Relaxed structures: amorphous Si66Ba18Al16 oxynitride with 59% N

A learned potential made each cell by melting and quenching, and DFT then relaxed it at 0 K.

A cell of the glass, with its volume free (Al7Ba8N35O24Si29), relaxed in r2SCAN+rVV10:
103
Lattice="11.067 0 0 0 11.067 0 0 0 11.067" pbc="T T T"
Si 6.672 9.298 0.004
Ba 6.005 5.24 0.137
Si 0.967 1.463 0.324
N 2.229 8.738 0.389
Si 6.333 0.947 0.585
O 4.901 1.662 0.778
O 10.612 2.128 0.84
Al 4.002 8.389 0.783
Ba 9.554 10.441 1.071
O 3.621 4.109 1.223
N 7.626 1.348 1.468
Al 2.815 5.757 1.471
O 7.824 6.46 1.462
N 1.654 0.491 1.579
Al 9.672 6.537 1.566
O 7.01 9.12 1.63
Si 2.325 9.904 1.607
O 4.197 6.861 1.837
O 4.003 9.853 1.845
O 10.522 5.039 1.853
Al 4.506 2.794 2.029
Si 7.594 7.787 2.423
Al 10.488 2.507 2.555
O 1.736 5.906 2.762
N 9.298 7.852 2.794
Si 7.585 2.247 2.877
N 6.161 3.277 2.888
O 8.923 3.186 2.987
Si 1.032 0.293 3.239
N 10.466 0.781 3.19
N 1.009 3.224 3.154
Si 0.534 4.882 3.151
N 1.582 9.734 3.19
N 3.841 2.451 3.687
Al 4.642 6.897 3.727
N 6.5 7.552 3.687
Ba 4.896 10.915 3.987
O 7.911 1.119 4.115
Si 2.205 2.613 4.308
Si 5.107 3.553 4.279
O 3.445 8.121 4.333
O 9.269 9.884 4.276
N 4.412 5.143 4.417
Si 9.806 8.348 4.351
Si 9.398 0.423 4.465
Si 1.9 8.729 4.538
Ba 8.037 5.032 4.569
N 10.8 5.284 4.563
N 1.655 0.979 4.723
N 0.363 7.955 4.763
Si 6.995 8.062 5.276
O 6.164 3.142 5.47
Si 0.541 6.402 5.537
O 6.759 9.675 5.536
N 8.716 7.685 5.571
N 2.312 3.531 5.673
Si 3.18 4.93 5.718
O 2.183 6.26 5.699
N 10.143 0.703 5.993
O 5.868 7.183 6.01
N 2.028 9.663 6.034
Si 0.99 0.193 6.178
Ba 10.993 3.5 6.604
O 8.417 2.724 6.731
N 4.621 10.665 6.727
Si 3.521 9.467 6.862
Si 6.669 2.569 6.997
Si 9.396 6.947 7.039
Si 6.29 10.449 6.979
O 8.292 5.704 7.118
N 10.951 6.322 7.089
N 7.142 0.844 7.174
N 3.99 5.04 7.206
Al 4.8 6.614 7.246
Si 8.898 1.137 7.318
O 4.943 2.345 7.479
N 1.183 0.475 7.815
N 4.002 8.226 7.943
N 6.541 3.96 8.142
Si 4.785 3.861 8.157
N 6.738 9.308 8.186
Si 7.302 5.453 8.411
N 9.297 7.913 8.431
N 9.339 10.732 8.442
O 10.012 1.941 8.527
N 6.009 6.569 8.631
Si 10.856 0.504 8.776
Si 8.397 9.353 8.76
Si 5.565 8.19 8.903
Ba 3.732 0.941 9.238
Ba 1.345 7.649 9.21
N 4.194 3.755 9.703
N 8.279 5.634 9.801
Si 8.902 7.194 9.973
O 0.334 0.314 10.324
Ba 10.479 4.159 10.316
N 8.148 8.727 10.396
N 1.839 2.614 10.591
N 5.347 8.315 10.609
N 6.353 10.848 10.556
Si 2.901 3.887 10.695
O 2.18 5.417 10.868
O 10.197 7.015 11

A cell of the glass, with its volume free (Al7Ba8N35O24Si29), relaxed in r2SCAN+rVV10:
103
Lattice="11.1963 0 0 0 11.1963 0 0 0 11.1963" pbc="T T T"
Ba 2.918 2.973 0.363
O 1.209 5.57 0.592
Ba 5.206 6.396 0.724
Si 10.141 8.503 0.697
N 2.715 10.144 0.706
N 8.923 1.32 0.98
Si 4.054 0.023 1.243
O 0.467 7.991 1.174
Si 6.671 9.781 1.209
N 6.98 8.156 1.282
Ba 10.761 3.172 1.609
O 5.12 10.041 1.726
Si 1.067 6.522 1.919
Al 1.73 9.145 1.953
N 3.973 1.321 2.227
N 2.451 7.46 2.335
N 9.54 8.84 2.307
O 7.439 10.652 2.359
Si 8.398 0.77 2.478
O 1.37 1.818 2.509
O 8.652 6.388 2.548
Si 8.094 7.884 2.491
O 5.845 3.883 3.137
N 0.306 5.564 3.19
O 4.447 5.944 3.195
Si 2.75 1.846 3.327
O 7.406 1.78 3.318
O 8.784 3.993 3.263
N 0.798 9.919 3.407
N 2.963 3.642 3.544
Si 10.263 9.78 3.559
N 9.484 0.158 3.712
Si 7.334 3.364 3.664
Si 3.278 7.064 3.736
Al 9.571 5.55 3.759
Si 4.463 4.435 3.928
O 7.469 8.304 3.964
Si 1.598 4.715 4.27
Ba 5.802 10.62 4.416
N 2.734 0.743 4.723
N 4.01 8.212 4.717
Si 1.394 10.804 4.786
N 2.47 6.066 4.86
O 10.021 9.178 5.154
Si 9.75 0.667 5.33
N 7.201 3.631 5.308
Si 7.569 7.433 5.34
N 8.962 6.39 5.446
O 0.144 0.408 5.539
N 0.837 3.843 5.455
O 9.581 2.266 5.619
N 4.64 4.575 5.659
N 6.197 6.564 5.664
Al 4.294 6.536 5.901
Si 6.274 4.905 5.99
N 2.002 9.908 6.141
Si 3.526 8.976 6.185
Si 3.188 0.134 6.408
Ba 0.679 7.364 6.359
Si 10.897 3.203 6.457
O 7.769 8.64 6.472
Si 8.25 3.271 6.581
Si 9.217 9.439 6.628
N 4.514 10.301 6.57
N 8.827 11.118 6.608
N 9.622 4.212 6.869
Si 8.885 5.668 7.035
N 3.386 7.57 7.218
Ba 2.74 3.606 7.45
N 7.27 4.785 7.449
O 7.669 2.13 7.524
O 2.864 1.145 7.589
N 0.153 2.483 7.885
N 9.992 9.037 8.044
Si 8.145 0.681 8.063
O 6.663 0.041 8.55
N 5.233 6.197 8.524
N 9.252 6.437 8.453
Ba 0.572 0.066 8.719
Si 3.892 7.178 8.805
Si 6.523 5.308 8.917
Si 10.176 7.718 9.104
Ba 6.989 8.495 9.077
O 0.84 4.664 9.176
O 0.603 7.44 9.211
N 9.103 0.854 9.431
Si 11.14 3.278 9.393
O 3.002 6.185 9.771
N 4.245 8.569 9.757
Si 6.233 0.475 10.128
Al 1.305 6.065 10.061
N 9.641 3.771 10.195
Al 8.977 5.544 10.16
O 6.675 2.021 10.396
N 7.179 5.369 10.402
Al 8.477 2.324 10.512
O 0.81 2.352 10.463
Si 3.714 9.871 10.535
N 4.561 0.182 10.663
N 9.568 7.389 10.738
N 7.162 10.478 10.953
Al 8.991 11.083 10.972
O 10.307 9.937 11.147

A cell of the glass, with its volume free (Al7Ba7N33O24Si28), relaxed in r2SCAN+rVV10:
99
Lattice="10.9356 0 0 0 10.9356 0 0 0 10.9356" pbc="T T T"
N 8.989 8.022 0.108
Si 7.555 9.153 0.073
N 8.764 10.527 0.112
Si 10.31 3.467 0.232
Si 10.094 9.352 0.332
N 10.481 5.554 0.528
O 4.032 7.807 0.493
O 2.859 1.205 0.552
Si 2.888 6.523 0.611
Ba 6.268 4.686 0.973
O 5.02 2.531 1.097
O 1.51 7.182 1.293
N 6.5 9.519 1.307
Ba 2.293 9.76 1.415
Si 3.622 2.023 1.723
N 10.684 2.72 1.697
N 3.781 5.717 1.832
O 10.582 9.562 1.927
Si 0.264 6.281 1.955
Ba 8.579 1.209 2.297
Al 4.568 7.375 2.427
N 2.666 3.149 2.635
Si 0.881 3.33 2.743
O 3.943 0.736 2.791
N 1.079 5.046 2.81
Si 6.85 9.074 2.881
Si 2.84 4.882 2.989
N 10.143 7.086 2.974
N 6.336 7.402 3.027
Si 9.946 8.746 3.257
N 3.364 8.249 3.422
O 6.373 4.728 3.643
N 8.396 9.436 3.553
O 6.121 1.967 3.667
O 5.963 10.2 3.813
Si 5.106 0.65 3.956
O 0.449 2.839 4.281
Si 6.726 6.286 4.318
N 3.269 5.57 4.541
Si 6.256 3.384 4.56
Si 2.676 7.286 4.596
Al 10.276 6.169 4.722
N 10.66 9.418 4.736
O 1.008 7.059 4.755
N 8.342 6.239 4.899
Ba 1.866 0.412 5.011
O 7.761 3.162 5.182
Al 8.906 9.965 5.308
N 4.386 0.663 5.456
O 5.779 6.569 5.564
N 5.014 3.41 5.695
O 2.446 3.424 5.844
Si 0.822 3.467 5.783
Si 0.57 8.414 5.849
N 9.02 0.753 5.918
Si 3.688 4.521 5.857
N 2.48 8.419 5.938
Ba 5.107 8.902 6.081
N 10.919 4.87 6.159
Si 7.952 1.99 6.284
Si 8.4 7.112 6.325
O 7.894 8.773 6.318
Si 4.912 1.843 6.55
N 10.161 7.317 6.45
O 0.613 2.129 6.717
O 6.523 1.495 6.797
Al 10.116 1.398 7.271
O 3.708 5.147 7.31
Si 0.028 6.104 7.389
N 0.909 9.35 7.472
O 8.847 2.715 7.589
Si 2.265 8.222 7.637
O 1.562 6.685 7.652
N 7.694 6.751 7.826
O 4.241 1.738 7.996
Al 7.754 8.562 8.257
N 9.123 9.654 8.515
N 3.647 8.074 8.566
O 6.97 4.009 8.74
Al 3.635 6.088 8.719
Si 10.837 9.855 8.747
N 10.47 0.704 8.89
Si 6.893 5.694 8.911
N 10.467 6.087 9.044
Si 8.122 2.907 9.146
O 7.673 1.26 9.207
Ba 1.967 1.796 9.166
Si 8.919 0.169 9.444
N 5.368 6.123 9.503
N 6.539 9.006 9.582
Al 5.025 7.925 9.813
N 0.561 3.625 9.986
Si 0.742 5.271 10.051
N 2.388 5.785 10.126
Ba 5.315 0.678 10.159
O 7.913 5.831 10.245
N 0.493 9.442 10.28
Si 9.401 6.476 10.386
N 8.75 3.118 10.666

A cell of the glass, with its volume free (Al7Ba8N35O24Si29), relaxed in r2SCAN+rVV10:
103
Lattice="11.195 0 0 0 11.195 0 0 0 11.195" pbc="T T T"
Al 5.783 8.529 0.019
N 8.796 2.089 0.236
O 1.911 10.386 0.333
N 5.81 5.353 0.387
Ba 4.222 3.045 0.583
N 0.01 4.015 0.971
Si 3.409 10.233 1.042
Si 7.392 1.39 1.079
Al 0.49 11.029 1.292
Si 10.223 8.097 1.405
Al 9.721 3.181 1.521
N 6.442 2.627 1.69
N 5.961 7.828 1.726
O 3.609 0.466 1.847
Si 5.575 6.025 1.904
N 10.868 9.474 2.046
N 8.571 4.534 2.054
O 3.425 9.074 2.173
N 7.921 0.367 2.405
O 4.003 6.536 2.468
O 9.993 6.899 2.477
Si 7.074 3.856 2.63
O 2.428 2.635 2.657
Ba 1.696 5.363 2.738
O 10.038 2.019 2.783
Si 4.587 8.06 2.793
N 1.11 0.145 2.993
Si 2.576 1.064 3.071
N 6.014 5.012 3.172
Si 9.492 5.394 3.203
Si 8.724 1.381 3.452
Si 0.284 9.957 3.622
Ba 5.659 0.046 3.724
Ba 7.844 8.395 3.74
O 10.747 4.626 3.764
O 7.683 2.8 3.939
N 5.164 8.474 4.285
O 1.206 8.791 4.332
N 3.303 0.914 4.541
O 8.625 5.856 4.521
O 10.157 10.198 4.579
Ba 0.447 2.424 4.815
N 9.048 1.241 5.137
Ba 4.547 3.475 5.163
N 1.778 5.447 5.414
Si 7.869 2.432 5.649
O 9.028 8.06 5.939
Si 4.737 8.641 5.909
Si 1.702 8.792 5.918
Si 9.277 10.905 5.856
Si 3.365 0.109 6.008
Si 8.86 5.387 6.118
N 6.47 1.823 6.243
O 8.674 3.755 6.172
N 4.749 10.328 6.232
N 3.138 7.928 6.305
N 7.739 10.313 6.285
Si 2.974 6.131 6.441
N 1.915 10.453 6.407
N 4.516 5.579 6.484
Si 0.697 5.157 6.748
N 10.337 6.008 6.829
Al 6.255 0.13 6.943
O 6.007 7.997 6.914
O 3.739 1.347 7.025
N 0.287 3.56 7.039
O 7.633 5.951 6.987
N 0.4 8.591 7.041
Si 10.124 7.709 7.117
Al 7.738 8.646 7.052
O 10.39 11.063 7.068
Al 5.94 6.134 7.339
Si 0.597 10.348 7.53
N 1.899 5.752 7.924
N 1.392 1.285 8.341
Si 3.038 1.797 8.39
Si 0.353 2.642 8.372
O 3.398 3.381 8.442
N 9.036 8.297 8.399
N 6.118 10.949 8.767
O 5.963 5.446 8.973
O 10.092 2.164 9.061
Si 2.477 4.616 9.088
O 0.863 10.106 9.138
Ba 2.497 7.976 9.336
N 1.156 3.587 9.662
N 3.526 0.918 9.803
Si 9.044 8.968 9.944
Al 1.646 0.282 9.953
Si 7.334 10.846 9.959
N 9.065 10.824 9.995
Si 5.007 0.087 10.086
O 4.978 7.509 10.063
Si 4.966 5.867 10.221
Ba 8.201 4.967 10.259
N 3.348 5.372 10.286
Si 9.77 1.194 10.361
O 7.355 9.153 10.427
N 6.45 0.601 11.065
N 0.261 1.174 11.102
Si 0.597 2.986 11.097
N 9.755 7.949 11.068
N 4.551 9.928 11.062

A cell of the glass, with its volume free (Al7Ba8N35O24Si29), relaxed in r2SCAN+rVV10:
103
Lattice="11.2888 0 0 0 11.2888 0 0 0 11.2888" pbc="T T T"
N 9.518 0.518 0.133
N 1.409 3.725 0.05
N 3.107 10.056 0.129
Si 3.1 3.487 0.282
Al 4.604 6.129 0.315
N 9.627 8.86 0.285
Si 11.233 4.423 0.505
N 6.433 5.996 0.473
N 10.801 6.087 0.961
N 1.723 8.021 1.005
Al 11.103 7.947 1.113
Ba 5.78 10.383 1.309
O 0.582 10.218 1.524
Si 2.264 9.947 1.609
Si 9.365 0.639 1.801
O 3.567 3.649 1.914
Si 7.088 6.59 1.893
Si 8.832 8.97 1.895
O 3.894 6.54 1.992
N 7.318 8.271 2.002
Ba 6.297 3.285 2.118
N 10.547 3.866 2.062
O 8.627 2.04 2.253
O 8.596 10.584 2.308
N 10.839 1.182 2.505
Si 10.121 5.493 2.476
Si 2.481 7.488 2.506
N 2.333 0.166 2.633
N 8.45 5.725 2.623
N 10.173 8.338 2.711
Si 0.649 0.003 2.819
N 3.228 9.083 2.833
Al 3.418 5.023 2.984
Si 10.031 2.583 3.07
O 1.912 5.932 3.061
O 6.275 6.079 3.366
O 1.223 7.947 3.797
Si 3.337 10.642 3.758
N 4.943 10.982 3.768
O 10.652 5.669 4.001
Si 11.098 8.796 4.006
Si 7.735 5.81 4.211
N 0.15 10.443 4.246
N 6.793 1.801 4.287
Ba 5.568 8.279 4.421
Al 0.859 6.305 4.512
O 3.886 5.034 4.645
N 9.645 2.52 4.784
Si 5.843 0.543 4.91
Si 7.835 2.744 5.197
N 7.791 4.47 5.232
O 2.573 10.698 5.251
N 8.023 7.005 5.438
O 10.683 8.035 5.382
O 6.8 10.395 5.482
Si 0.99 10.98 5.653
O 0.713 1.334 5.77
Si 3.336 5.83 5.981
O 1.671 5.865 5.951
O 3.871 7.366 6.032
Si 10.555 2.015 6.184
Si 9.299 7.827 6.223
N 4.942 0.917 6.316
Al 8.513 5.474 6.652
N 7.49 2.409 6.865
N 8.927 9.374 6.885
N 9.743 0.703 6.994
Si 7.304 9.966 6.964
N 0.535 10.11 7.031
Si 6.017 1.563 7.342
O 9.687 6.688 7.343
Ba 3.774 9.718 7.343
O 10.545 3.164 7.42
O 3.666 5.068 7.372
Si 10.19 10.398 7.488
Si 8.42 1.351 7.815
N 7.131 0.2 7.941
N 6.33 9.102 8.09
O 8.298 4.797 8.284
Ba 5.656 4.942 8.743
O 5.514 2.306 8.752
Al 9.477 3.632 8.848
Al 0.971 9.94 8.863
Ba 1.809 5.499 8.976
N 10.428 10.215 9.212
Si 6.448 10.4 9.18
N 2.156 11.259 9.162
N 8.781 1.99 9.332
O 1.701 8.435 9.538
N 5.035 11.179 9.819
Ba 0.358 1.631 10.059
Ba 8.705 6.68 10.199
Si 3.332 0.108 10.31
Si 5.29 1.608 10.261
O 10.34 4.259 10.293
N 7.717 10.592 10.315
Si 8.067 1.084 10.607
O 3.937 7.495 10.622
Si 9.403 10.209 10.582
N 3.96 4.654 10.708
N 3.69 1.781 10.949
Si 2.662 8.439 10.879
N 6.652 1.739 11.247

A cell of the glass, with its volume free (Al7Ba8N35O24Si29), relaxed in r2SCAN+rVV10:
103
Lattice="11.1855 0 0 0 11.1855 0 0 0 11.1855" pbc="T T T"
Si 3.632 8.752 0.022
N 10.112 2.603 0.234
Si 10.225 10.781 0.269
N 10.907 5.3 0.486
O 10.685 9.227 0.494
N 2.297 9.644 0.541
Si 6.155 1.856 0.766
N 7.69 2.562 0.761
Si 3.909 5.446 0.779
O 6.396 0.241 0.974
Si 0.955 4.3 1.045
O 7.742 9.132 1.054
O 4.827 8.916 1.196
N 9.171 0.296 1.365
Si 9.176 2.058 1.56
N 2.422 5.112 1.604
Si 7.666 10.672 1.637
N 5.199 5.019 1.79
Ba 0.766 7.49 1.835
O 5.136 2.202 1.992
Ba 8.168 5.166 2.419
Ba 3.071 0.553 2.553
N 0.837 3.579 2.69
Si 4.914 8.395 2.748
Si 7.888 8.508 2.652
Si 5.047 3.68 2.791
O 9.14 7.566 2.783
O 3.571 7.441 2.956
N 6.433 7.652 3.04
N 9.398 2.712 3.069
Si 2.276 4.409 3.201
N 7.651 10.199 3.27
N 3.537 3.383 3.665
Si 10.75 3.394 3.84
N 4.704 9.645 3.945
N 6.127 3.345 4.071
N 2.056 5.655 4.387
O 0.249 7.888 4.402
O 10.467 4.955 4.45
Si 3.317 6.783 4.456
Al 6.436 9.897 4.6
N 2.039 10.314 4.576
Al 6.537 7.088 4.869
Al 0.39 6.21 5.048
Ba 8.784 1.008 5.09
Al 4.551 2.908 5.137
Si 3.477 9.554 5.142
O 11.086 2.523 5.189
O 7.382 5.57 5.21
N 4.768 6.677 5.245
Si 1.115 9.017 5.157
O 2.609 8.056 5.354
Si 6.68 4.116 5.462
N 7.248 8.565 5.636
O 4.18 1.245 5.66
N 6.439 10.996 6.136
O 7.693 3.119 6.242
N 5.174 4.125 6.439
O 0.499 9.399 6.553
Si 4.897 0.169 6.738
Al 4.595 5.793 6.777
O 0.395 6.415 6.796
N 4.076 9.723 6.757
Ba 1.589 1.387 6.856
Si 7.125 9.582 6.952
Ba 9.786 4.101 7.157
O 8.354 10.282 7.755
O 10.645 0.066 8.108
Si 4.592 8.633 8.117
O 6.248 8.791 8.121
N 4.254 6.891 8.238
Al 0.555 9.817 8.205
N 4.687 0.727 8.284
Si 0.473 6.628 8.414
Ba 6.253 2.904 8.495
Si 9.153 0.121 8.749
O 2.926 3.044 8.698
N 0.265 2.888 8.893
O 10.443 5.712 8.939
N 2.004 10.677 8.944
N 1.818 5.622 9.005
N 0.14 8.223 9.089
Si 3.7 11.007 9.23
N 8.554 1.58 9.273
Si 1.607 3.877 9.264
Si 3.403 6.085 9.585
N 4.237 9.37 9.667
N 8.466 4.464 10.022
O 9.391 10.163 10.055
Si 10.104 8.435 10.29
Al 3.587 2.8 10.375
N 4.041 4.692 10.39
Si 9.727 5.571 10.44
Si 0.261 2.21 10.477
Si 8.684 2.848 10.459
O 3.202 0.757 10.643
N 9.124 7.175 10.648
Ba 6.602 7.325 10.572
O 5.246 2.231 10.689
Si 1.833 10.848 10.661
N 0.409 0.525 11.025
N 1.672 3.186 11.011
N 3.584 7.03 11.055
